Relaxed structures: P63/mmc Sc2O2S(0001) on C2/c Y2SiO5(10-1)

8 cells of Sc2O2S(0001) on 1 of Y2SiO5(10-1), with [11-20] along [010]; the film is strained by +2.2% and −5.0% in the plane and +1.2% along its normal. The learned potential PET-MAD placed the film on the substrate, for up to three pairs of terminations. DFT then relaxed up to 6 Å on each side of the interface, with the rest of the substrate held and the rest of the film rigid, and the same atoms of each slab alone.

The interface (128 O, 24 S, 48 Sc, 16 Si and 32 Y atoms), relaxed in r2SCAN+rVV10:
248
Lattice="6.704 0 0 0 12.4875 0 0 0 51.84" pbc="T T F"
O 2.984 3.178 6.812
O 0.395 9.418 6.786
O 1.784 0.654 6.949
O 1.585 6.897 6.952
Y 1.71 4.808 7.511
Y 1.655 11.051 7.506
Si 2.59 1.858 7.662
O 6.327 4.35 7.741
Si 0.768 8.102 7.65
O 3.739 10.589 7.742
O 3.911 1.316 8.499
Y 5.967 2.315 8.456
O 6.143 7.563 8.477
Y 4.083 8.552 8.457
O 1.522 2.506 8.776
O 1.824 8.751 8.777
O 6.327 0.091 9.144
O 3.731 6.327 9.144
Y 5.83 5.545 9.547
Y 4.233 11.784 9.552
O 1.383 5.298 9.724
O 1.971 11.54 9.72
O 5.968 3.351 10.338
O 4.085 9.591 10.339
Si 2.751 5.924 10.384
Si 0.605 12.168 10.38
Y 1.646 3.095 10.914
Y 1.706 9.342 10.914
O 3.372 4.613 11.119
O 6.68 10.858 11.111
O 0.918 0.916 11.351
O 2.44 7.162 11.35
O 5.743 5.852 11.868
O 4.314 12.095 11.87
O 3.344 2.121 12.155
O 0.009 8.365 12.155
Y 5.062 3.652 12.346
Y 4.994 9.896 12.346
O 0.649 3.321 12.826
O 2.703 9.565 12.826
Si 3.963 0.807 12.898
Si 6.093 7.051 12.898
Y 0.849 1.166 13.569
O 5.29 1.431 13.641
Y 2.503 7.409 13.569
O 4.766 7.675 13.641
O 2.914 0.32 14.044
O 0.438 6.564 14.044
O 2.914 5.276 14.244
O 0.438 11.52 14.244
O 5.29 4.165 14.646
O 4.766 10.408 14.646
Y 0.849 4.43 14.719
Y 2.503 10.674 14.719
Si 3.963 4.789 15.39
Si 6.093 11.032 15.39
O 0.649 2.274 15.462
O 2.703 8.518 15.462
Y 5.062 1.943 15.942
Y 4.994 8.187 15.942
O 3.344 3.474 16.133
O 0.009 9.718 16.133
O 4.334 6.005 16.384
O 5.722 12.249 16.384
O 0.982 4.715 16.971
O 2.37 10.959 16.971
O 3.361 1.002 17.221
O 6.695 7.246 17.221
Y 1.642 2.533 17.413
Y 1.71 8.777 17.413
O 6.055 2.202 17.893
O 4.001 8.446 17.893
Si 0.611 5.932 17.964
Si 2.741 12.175 17.964
Y 5.855 0.046 18.635
Y 4.201 6.29 18.635
O 1.414 0.312 18.708
O 1.938 6.556 18.708
O 6.266 5.444 19.11
O 3.79 11.688 19.11
O 3.79 4.157 19.31
O 6.266 10.4 19.31
O 1.414 3.046 19.713
O 1.938 9.289 19.713
Y 5.855 3.311 19.785
Y 4.201 9.555 19.785
O 6.055 1.155 20.528
Si 2.741 3.669 20.457
O 4.001 7.399 20.528
Si 0.611 9.913 20.457
Y 1.642 0.824 21.008
Y 1.71 7.068 21.008
O 3.37 2.355 21.196
O 6.687 8.599 21.195
O 2.37 4.861 21.505
O 0.982 11.105 21.506
O 5.887 3.455 21.989
O 4.17 9.699 21.989
O 6.686 6.076 22.106
O 3.37 12.319 22.105
Y 5.071 1.341 22.416
Y 4.985 7.585 22.416
Si 6.066 4.781 22.836
Si 3.99 11.025 22.835
O 0.69 1.13 23.135
O 2.662 7.374 23.135
O 4.627 5.328 23.404
O 5.429 11.572 23.403
Y 2.427 5.29 23.884
Y 0.924 11.533 23.884
O 0.258 4.521 24.189
O 3.094 10.765 24.188
O 4.761 1.733 24.561
O 5.294 7.977 24.561
Y 0.337 2.313 25.131
O 2.501 3.268 25.065
Y 3.015 8.557 25.131
O 0.852 9.512 25.065
Y 5.369 5.741 25.525
Y 4.686 11.984 25.524
O 0.076 0.182 25.791
Si 3.743 2.463 25.769
O 3.276 6.426 25.79
Si 6.314 8.707 25.769
O 5.042 3.547 26.076
O 5.014 9.79 26.076
O 3.154 0.909 26.173
O 0.197 7.152 26.174
O 0.249 2.474 27.499
O 3.104 8.718 27.499
O 3.391 2.721 27.614
O 6.665 8.964 27.613
O 5.111 5.669 27.723
O 4.945 11.912 27.723
O 1.596 5.49 27.758
O 1.756 11.733 27.758
Sc 0.096 0.373 27.959
Sc 3.255 6.617 27.96
Sc 3.283 0.526 28.247
Sc 5.157 3.6 28.198
Sc 0.069 6.77 28.247
Sc 4.899 9.843 28.198
Sc 1.722 3.611 28.405
Sc 1.63 9.854 28.405
S 1.671 1.475 30.017
S 5.067 1.516 29.952
S 1.681 7.719 30.017
S 4.988 7.76 29.952
S 0.002 4.602 30.077
S 3.405 4.627 30.055
S 3.349 10.846 30.077
S 6.651 10.871 30.055
Sc 3.355 0.483 31.829
Sc 6.698 0.473 31.814
Sc 5.036 3.594 31.835
Sc 3.357 6.717 31.814
Sc 6.7 6.727 31.829
Sc 5.019 9.838 31.835
Sc 1.685 3.603 31.852
Sc 1.666 9.847 31.852
O 0.009 2.506 32.366
O 3.357 2.507 32.364
O 1.675 5.644 32.365
O 5.033 5.648 32.367
O 3.343 8.749 32.366
O 6.698 8.751 32.364
O 1.676 11.888 32.365
O 5.022 11.891 32.367
O 0 0.528 34.005
O 3.352 0.528 34.005
O 1.676 3.649 34.005
O 5.027 3.649 34.005
O 0 6.771 34.005
O 3.352 6.771 34.005
O 1.676 9.893 34.005
O 5.027 9.893 34.005
Sc 0 2.564 34.541
Sc 3.352 2.564 34.541
Sc 1.676 5.686 34.541
Sc 5.028 5.686 34.541
Sc 0 8.808 34.541
Sc 3.352 8.808 34.541
Sc 1.676 11.93 34.541
Sc 5.028 11.93 34.541
S 1.676 1.547 36.35
S 5.028 1.547 36.35
S 0 4.668 36.35
S 3.352 4.668 36.35
S 1.676 7.79 36.35
S 5.028 7.79 36.35
S 0 10.912 36.35
S 3.352 10.912 36.35
Sc 3.351 2.562 38.158
Sc 6.702 2.562 38.158
Sc 1.675 5.684 38.158
Sc 5.027 5.684 38.158
Sc 3.351 8.806 38.158
Sc 6.702 8.806 38.158
Sc 1.675 11.928 38.158
Sc 5.027 11.928 38.158
O -0.001 0.525 38.695
O 3.351 0.525 38.695
O 1.675 3.647 38.695
O 5.027 3.647 38.695
O -0.001 6.769 38.695
O 3.351 6.769 38.695
O 1.675 9.891 38.695
O 5.027 9.891 38.695
O 3.348 2.513 40.337
O 6.7 2.513 40.337
O 1.672 5.635 40.337
O 5.024 5.635 40.337
O 3.348 8.757 40.337
O 6.7 8.757 40.337
O 1.672 11.879 40.337
O 5.024 11.879 40.337
Sc 3.348 0.475 40.866
Sc 6.7 0.475 40.866
Sc 1.672 3.597 40.866
Sc 5.024 3.597 40.866
Sc 3.348 6.719 40.866
Sc 6.7 6.719 40.866
Sc 1.672 9.841 40.866
Sc 5.024 9.841 40.866
S 1.672 1.493 42.67
S 5.024 1.493 42.67
S 3.348 4.615 42.67
S 6.7 4.615 42.67
S 1.672 7.737 42.67
S 5.024 7.737 42.67
S 3.348 10.859 42.67
S 6.7 10.859 42.67
Sc 3.348 0.48 44.468
Sc 6.7 0.48 44.468
Sc 1.672 3.602 44.468
Sc 5.024 3.602 44.468
Sc 3.348 6.724 44.468
Sc 6.7 6.724 44.468
Sc 1.672 9.846 44.468
Sc 5.024 9.846 44.468
O 3.348 2.538 45.061
O 6.7 2.538 45.061
O 1.672 5.659 45.061
O 5.024 5.659 45.061
O 3.348 8.781 45.061
O 6.7 8.781 45.061
O 1.672 11.903 45.061
O 5.024 11.903 45.061

The strained slab of P63/mmc Sc2O2S(0001) alone (48 O, 24 S and 48 Sc atoms), relaxed in r2SCAN+rVV10:
120
Lattice="6.704 0 0 0 12.4875 0 0 0 30.72" pbc="T T F"
O 3.35 2.53 6.65
O 5.027 5.652 6.65
O 6.703 8.774 6.65
O 6.702 2.53 6.651
O 1.674 5.65 6.65
O 3.351 8.774 6.651
O 1.675 11.893 6.651
O 5.027 11.896 6.651
Sc 3.351 0.467 7.244
Sc 6.702 0.468 7.245
Sc 1.675 3.591 7.244
Sc 5.027 3.589 7.245
Sc 3.351 6.711 7.245
Sc 6.703 6.711 7.244
Sc 1.675 9.835 7.244
Sc 5.027 9.832 7.245
S 1.675 1.488 9.041
S 5.027 1.487 9.041
S 3.35 4.611 9.041
S 6.702 4.61 9.041
S 1.674 7.731 9.042
S 5.027 7.731 9.041
S 3.351 10.854 9.041
S 6.702 10.855 9.041
Sc 3.35 0.474 10.845
Sc 6.703 0.474 10.846
Sc 1.675 3.596 10.845
Sc 5.026 3.596 10.846
Sc 3.35 6.718 10.846
Sc 6.702 6.717 10.845
Sc 1.675 9.839 10.845
Sc 5.027 9.84 10.846
O 3.352 2.51 11.376
O 6.703 2.511 11.376
O 1.676 5.632 11.376
O 5.027 5.632 11.376
O -0.001 8.754 11.376
O 3.352 8.755 11.376
O 1.676 11.876 11.376
O 5.028 11.876 11.376
O 3.351 0.523 13.014
O 6.703 0.523 13.014
O 1.675 3.645 13.014
O 5.027 3.645 13.014
O 3.351 6.767 13.014
O 6.703 6.767 13.014
O 1.675 9.889 13.014
O 5.027 9.889 13.014
Sc 3.351 2.56 13.55
Sc 6.703 2.56 13.55
Sc 1.675 5.682 13.55
Sc 5.027 5.682 13.55
Sc 3.351 8.804 13.55
Sc 6.703 8.804 13.55
Sc 1.675 11.926 13.55
Sc 5.027 11.926 13.55
S 1.676 1.542 15.359
S 5.028 1.542 15.359
S 0 4.664 15.359
S 3.352 4.664 15.359
S 1.676 7.786 15.359
S 5.028 7.786 15.359
S 0 10.908 15.359
S 3.352 10.908 15.359
Sc 3.35 2.558 17.167
Sc 6.702 2.558 17.167
Sc 1.674 5.68 17.167
Sc 5.026 5.68 17.167
Sc 3.35 8.802 17.167
Sc 6.702 8.802 17.167
Sc 1.674 11.924 17.167
Sc 5.026 11.924 17.167
O 3.351 0.52 17.704
O 6.703 0.52 17.704
O 1.675 3.642 17.704
O 5.027 3.642 17.704
O 3.351 6.764 17.704
O 6.703 6.764 17.704
O 1.675 9.886 17.704
O 5.027 9.886 17.704
O 3.347 2.509 19.346
O 6.699 2.509 19.346
O 1.671 5.631 19.346
O 5.023 5.631 19.346
O 3.347 8.752 19.346
O 6.699 8.752 19.346
O 1.671 11.874 19.346
O 5.023 11.874 19.346
Sc 3.347 0.47 19.875
Sc 6.699 0.47 19.875
Sc 1.671 3.592 19.875
Sc 5.023 3.592 19.875
Sc 3.347 6.714 19.875
Sc 6.699 6.714 19.875
Sc 1.671 9.836 19.875
Sc 5.023 9.836 19.875
S 1.671 1.489 21.68
S 5.023 1.489 21.68
S 3.347 4.611 21.68
S 6.699 4.611 21.68
S 1.671 7.732 21.68
S 5.023 7.732 21.68
S 3.347 10.854 21.68
S 6.699 10.854 21.68
Sc 3.347 0.476 23.477
Sc 6.699 0.476 23.477
Sc 1.671 3.598 23.477
Sc 5.023 3.598 23.477
Sc 3.347 6.72 23.477
Sc 6.699 6.72 23.477
Sc 1.671 9.841 23.477
Sc 5.023 9.841 23.477
O 3.347 2.533 24.07
O 6.699 2.533 24.07
O 1.671 5.655 24.07
O 5.023 5.655 24.07
O 3.347 8.777 24.07
O 6.699 8.777 24.07
O 1.671 11.899 24.07
O 5.023 11.899 24.07

The interface (128 O, 24 S, 48 Sc, 16 Si and 32 Y atoms), relaxed in r2SCAN+rVV10:
248
Lattice="6.704 0 0 0 12.4875 0 0 0 51.84" pbc="T T F"
O 3.948 6.205 6.55
O 6.107 12.444 6.552
O 1.373 5.324 6.988
O 1.976 11.562 6.986
Y 5.904 5.537 7.136
Y 4.15 11.778 7.132
Si 2.784 5.902 7.617
Si 0.568 12.144 7.619
O 6 3.556 7.742
O 4.055 9.799 7.743
Y 1.461 3.179 8.25
Y 1.892 9.421 8.25
O 0.897 0.965 8.557
O 3.217 4.616 8.558
O 2.464 7.208 8.56
O 0.14 10.86 8.565
O 5.678 5.846 9.275
O 4.377 12.091 9.271
O 3.307 2.072 9.391
O 0.044 8.314 9.392
Y 4.96 3.655 9.67
Y 5.098 9.901 9.67
Si 3.933 0.823 10.222
O 0.611 3.321 10.181
Si 6.122 7.066 10.226
O 2.741 9.565 10.181
Y 0.798 1.146 10.847
Y 2.554 7.391 10.849
O 5.234 1.468 10.982
O 4.821 7.712 10.984
O 2.868 0.327 11.341
O 0.482 6.572 11.348
O 2.921 5.271 11.583
O 0.429 11.515 11.583
O 5.29 4.165 11.986
O 4.766 10.408 11.986
Y 0.849 4.43 12.058
Y 2.503 10.674 12.058
Si 3.963 4.789 12.73
Si 6.093 11.032 12.73
O 0.649 2.274 12.801
O 2.703 8.518 12.801
Y 5.062 1.943 13.281
Y 4.994 8.187 13.281
O 3.344 3.474 13.472
O 0.009 9.718 13.472
O 4.334 6.005 13.723
O 5.722 12.249 13.723
O 0.982 4.715 14.31
O 2.37 10.959 14.31
O 3.361 1.002 14.561
O 6.695 7.246 14.561
Y 1.642 2.533 14.752
Y 1.71 8.777 14.752
O 6.055 2.202 15.232
O 4.001 8.446 15.232
Si 0.611 5.932 15.303
Si 2.741 12.175 15.303
Y 5.855 0.046 15.975
O 1.414 0.312 16.047
Y 4.201 6.29 15.975
O 1.938 6.556 16.047
O 6.266 5.444 16.45
O 3.79 11.688 16.45
O 3.79 4.157 16.65
O 6.266 10.4 16.65
O 1.414 3.046 17.052
Y 5.855 3.311 17.125
O 1.938 9.289 17.052
Y 4.201 9.555 17.125
Si 2.741 3.669 17.796
Si 0.611 9.913 17.796
O 6.055 1.155 17.867
O 4.001 7.399 17.867
Y 1.642 0.824 18.348
Y 1.71 7.068 18.348
O 3.361 2.355 18.539
O 6.695 8.599 18.539
O 2.37 4.886 18.789
O 0.982 11.13 18.789
O 5.722 3.596 19.377
O 4.334 9.84 19.377
O 0.009 6.127 19.627
O 3.344 12.37 19.627
Y 5.062 1.414 19.818
Y 4.994 7.658 19.818
O 0.649 1.083 20.299
O 2.703 7.327 20.299
Si 6.093 4.812 20.37
Si 3.963 11.056 20.37
Y 2.53 5.185 21.056
O 4.776 5.453 21.129
Y 0.821 11.428 21.056
O 5.28 11.696 21.129
O 0.478 4.305 21.466
O 2.873 10.549 21.466
O 2.92 2.996 21.761
O 0.431 9.239 21.759
O 5.25 1.842 22.108
Y 0.85 2.212 22.14
O 4.805 8.086 22.108
Y 2.502 8.457 22.139
Si 5.993 8.904 22.849
Si 4.063 2.66 22.85
O 0.78 0.071 22.978
O 2.574 6.316 22.978
O 4.516 4.006 23.614
O 5.542 10.251 23.614
Y 4.693 6.199 23.653
Y 5.367 12.445 23.657
O 3.501 1.655 24.049
O 6.555 7.897 24.047
O 0.299 2.32 24.255
O 3.049 8.569 24.254
O 0.389 4.947 25.144
O 2.968 11.194 25.149
Y 1.653 0.548 25.195
Y 1.702 6.792 25.192
Si 0.197 3.373 25.508
O 3.589 5.797 25.541
Si 3.155 9.618 25.509
O 6.47 12.039 25.545
Y 3.554 3.66 25.641
Y 6.501 9.901 25.642
O 5.499 2.964 26.249
O 4.557 9.205 26.249
O 1.576 2.781 26.265
O 1.776 9.025 26.266
O 1.685 0.569 27.679
O 1.667 6.813 27.68
O 4.973 0.726 27.924
O 3.446 3.891 27.865
O 5.082 6.969 27.925
O 6.609 10.133 27.866
O 0.112 3.997 28.099
O 3.24 10.24 28.099
Sc 1.706 2.837 28.42
Sc 5.158 2.795 28.402
Sc 3.415 5.952 28.405
Sc 4.897 9.038 28.403
Sc 1.646 9.081 28.42
Sc 6.64 12.195 28.402
Sc 0.024 5.949 28.592
Sc 3.328 12.193 28.592
S 0.038 1.767 30.205
S 3.353 1.813 30.235
S 3.313 8.011 30.205
S 6.702 8.056 30.236
S 1.74 4.928 30.299
S 5.024 4.907 30.302
S 1.612 11.172 30.298
S 5.031 11.152 30.302
Sc 1.687 2.809 32.066
Sc 5.031 2.811 32.059
Sc 0.007 5.926 32.071
Sc 3.359 5.922 32.074
Sc 1.664 9.053 32.066
Sc 5.024 9.055 32.059
Sc 3.345 12.17 32.07
Sc 6.697 12.166 32.074
O 1.674 0.778 32.6
O 5.023 0.781 32.593
O 0.006 3.881 32.597
O 3.36 3.879 32.613
O 1.678 7.022 32.6
O 5.033 7.025 32.593
O 3.345 10.125 32.596
O 6.695 10.123 32.613
O 1.676 2.756 34.24
O 5.028 2.756 34.24
O 0 5.878 34.24
O 3.352 5.878 34.24
O 1.676 9 34.24
O 5.028 9 34.24
O 0 12.122 34.24
O 3.352 12.122 34.24
Sc 1.676 0.72 34.777
Sc 5.028 0.72 34.777
Sc 0 3.841 34.777
Sc 3.352 3.841 34.777
Sc 1.676 6.963 34.777
Sc 5.028 6.963 34.777
Sc 0 10.085 34.777
Sc 3.352 10.085 34.777
S 0.001 1.737 36.585
S 3.353 1.737 36.585
S 1.677 4.859 36.585
S 5.029 4.859 36.585
S 0.001 7.981 36.585
S 3.353 7.981 36.585
S 1.677 11.103 36.585
S 5.029 11.103 36.585
Sc 1.675 0.722 38.393
Sc 5.027 0.722 38.393
Sc 3.351 3.844 38.393
Sc 6.703 3.844 38.393
Sc 1.675 6.965 38.393
Sc 5.027 6.965 38.393
Sc 3.351 10.087 38.393
Sc 6.703 10.087 38.393
O 1.675 2.759 38.93
O 5.027 2.759 38.93
O -0.001 5.881 38.93
O 3.351 5.881 38.93
O 1.675 9.003 38.93
O 5.027 9.003 38.93
O -0.001 12.125 38.93
O 3.351 12.125 38.93
O 1.672 0.771 40.572
O 5.024 0.771 40.572
O 3.348 3.893 40.572
O 6.7 3.893 40.572
O 1.672 7.015 40.572
O 5.024 7.015 40.572
O 3.348 10.136 40.572
O 6.7 10.136 40.572
Sc 1.672 2.809 41.101
Sc 5.024 2.809 41.101
Sc 3.348 5.931 41.101
Sc 6.7 5.931 41.101
Sc 1.672 9.053 41.101
Sc 5.024 9.053 41.101
Sc 3.348 12.175 41.101
Sc 6.7 12.175 41.101
S 3.348 1.791 42.906
S 6.7 1.791 42.906
S 1.672 4.913 42.906
S 5.024 4.913 42.906
S 3.348 8.035 42.906
S 6.7 8.035 42.906
S 1.672 11.157 42.906
S 5.024 11.157 42.906
Sc 1.672 2.804 44.703
Sc 5.024 2.804 44.703
Sc 3.348 5.926 44.703
Sc 6.7 5.926 44.703
Sc 1.672 9.047 44.703
Sc 5.024 9.047 44.703
Sc 3.348 12.169 44.703
Sc 6.7 12.169 44.703
O 1.672 0.746 45.296
O 5.024 0.746 45.296
O 3.348 3.868 45.296
O 6.7 3.868 45.296
O 1.672 6.99 45.296
O 5.024 6.99 45.296
O 3.348 10.112 45.296
O 6.7 10.112 45.296
